Relaxed structures: Pd(001) on Sr-ended SrSnO3(010) (orthorhombic perovskite structure)

The metal film is strained to fit the substrate, and the learned potential PET-MAD placed it. DFT then relaxed the substrate's upper half and the film's two nearest planes, with the rest of the film rigid.

The substrate's slab alone (48 O, 16 Sn and 16 Sr atoms), relaxed in r2SCAN+rVV10:
80
Lattice="5.7032 5.7132 0 -5.7032 5.7132 0 0 0 33.8587" pbc="T T F"
O 1.2 4.08 5.502
O -4.052 6.936 5.5
O 1.652 6.936 5.5
O 1.2 9.793 5.502
Sn 2.801 2.876 5.772
Sn -5.652 5.733 5.772
Sn 0.051 5.733 5.772
Sn 2.801 8.59 5.772
O -1.3 1.556 5.961
O -1.552 4.413 5.962
O 4.151 4.413 5.962
O -1.3 7.27 5.961
Sr -0.042 2.99 7.699
Sr -2.81 5.846 7.699
Sr 2.893 5.846 7.699
Sr -0.042 8.704 7.699
O 2.49 2.801 7.757
O -5.343 5.659 7.757
O 0.36 5.659 7.757
O 2.49 8.514 7.757
O -1.24 1.611 9.466
O -1.613 4.468 9.465
O 4.09 4.468 9.465
O -1.24 7.324 9.466
Sn -2.848 2.852 9.778
Sn -0.005 5.71 9.778
Sn 5.698 5.71 9.778
Sn -2.848 8.566 9.778
O 1.234 4.093 10.038
O -4.087 6.95 10.038
O 1.616 6.95 10.038
O 1.234 9.806 10.038
Sr 0.031 2.703 11.784
O -2.467 2.931 11.784
Sr -2.883 5.56 11.784
Sr 2.82 5.56 11.784
O -0.384 5.788 11.784
O 5.319 5.788 11.784
Sr 0.031 8.416 11.784
O -2.467 8.644 11.784
O 1.238 4.099 13.517
O -4.09 6.956 13.518
O 1.613 6.956 13.518
O 1.238 9.812 13.517
Sn -2.85 2.857 13.804
Sn 2.853 2.857 13.804
Sn -0.002 5.714 13.804
Sn 5.701 5.714 13.804
O -1.236 1.617 14.075
O -1.616 4.473 14.075
O 4.087 4.473 14.075
O -1.236 7.33 14.075
O 2.489 2.777 15.823
Sr -0.024 3.015 15.803
O -5.341 5.634 15.823
O 0.362 5.634 15.823
Sr -2.828 5.871 15.803
Sr 2.875 5.871 15.803
O 2.489 8.491 15.823
Sr -0.024 8.728 15.803
O -1.182 1.662 17.58
O -1.67 4.518 17.58
O 4.033 4.518 17.58
O -1.182 7.375 17.58
Sn 0.009 5.699 17.861
Sn -2.861 8.555 17.861
Sn 2.842 8.555 17.861
Sn 0.009 11.412 17.861
O 1.165 4.017 18.068
O -4.018 6.873 18.068
O 1.686 6.873 18.068
O 1.166 9.73 18.068
Sr -0.09 2.662 19.707
Sr -2.762 5.518 19.707
Sr 2.941 5.518 19.707
Sr -0.09 8.375 19.707
O -2.557 2.951 19.871
O -0.295 5.807 19.871
O 5.408 5.807 19.871
O -2.557 8.664 19.871

The strained film alone (36 Pd atoms), relaxed in r2SCAN+rVV10:
36
Lattice="5.7032 5.7132 0 -5.7032 5.7132 0 0 0 33.8587" pbc="T T F"
Pd -0.069 0.405 22.036
Pd -1.97 2.31 22.036
Pd 1.832 2.31 22.036
Pd -3.871 4.214 22.036
Pd -0.069 4.214 22.036
Pd 3.733 4.214 22.036
Pd -1.97 6.118 22.036
Pd 1.832 6.118 22.036
Pd -0.069 8.023 22.036
Pd -0.068 2.31 24.022
Pd -1.969 4.215 24.022
Pd 1.833 4.215 24.022
Pd -3.87 6.119 24.022
Pd -0.068 6.119 24.022
Pd 3.734 6.119 24.022
Pd -1.969 8.023 24.022
Pd 1.833 8.024 24.022
Pd -0.068 9.928 24.022
Pd -0.066 0.407 26.027
Pd -1.967 2.312 26.027
Pd 1.835 2.312 26.027
Pd -3.868 4.216 26.027
Pd -0.066 4.216 26.027
Pd 3.736 4.216 26.027
Pd -1.967 6.121 26.027
Pd 1.835 6.121 26.027
Pd -0.066 8.025 26.027
Pd -0.066 2.312 27.973
Pd -1.967 4.216 27.973
Pd 1.835 4.216 27.973
Pd -3.868 6.121 27.973
Pd -0.066 6.121 27.973
Pd 3.736 6.121 27.973
Pd -1.967 8.025 27.973
Pd 1.835 8.025 27.973
Pd -0.066 9.929 27.973
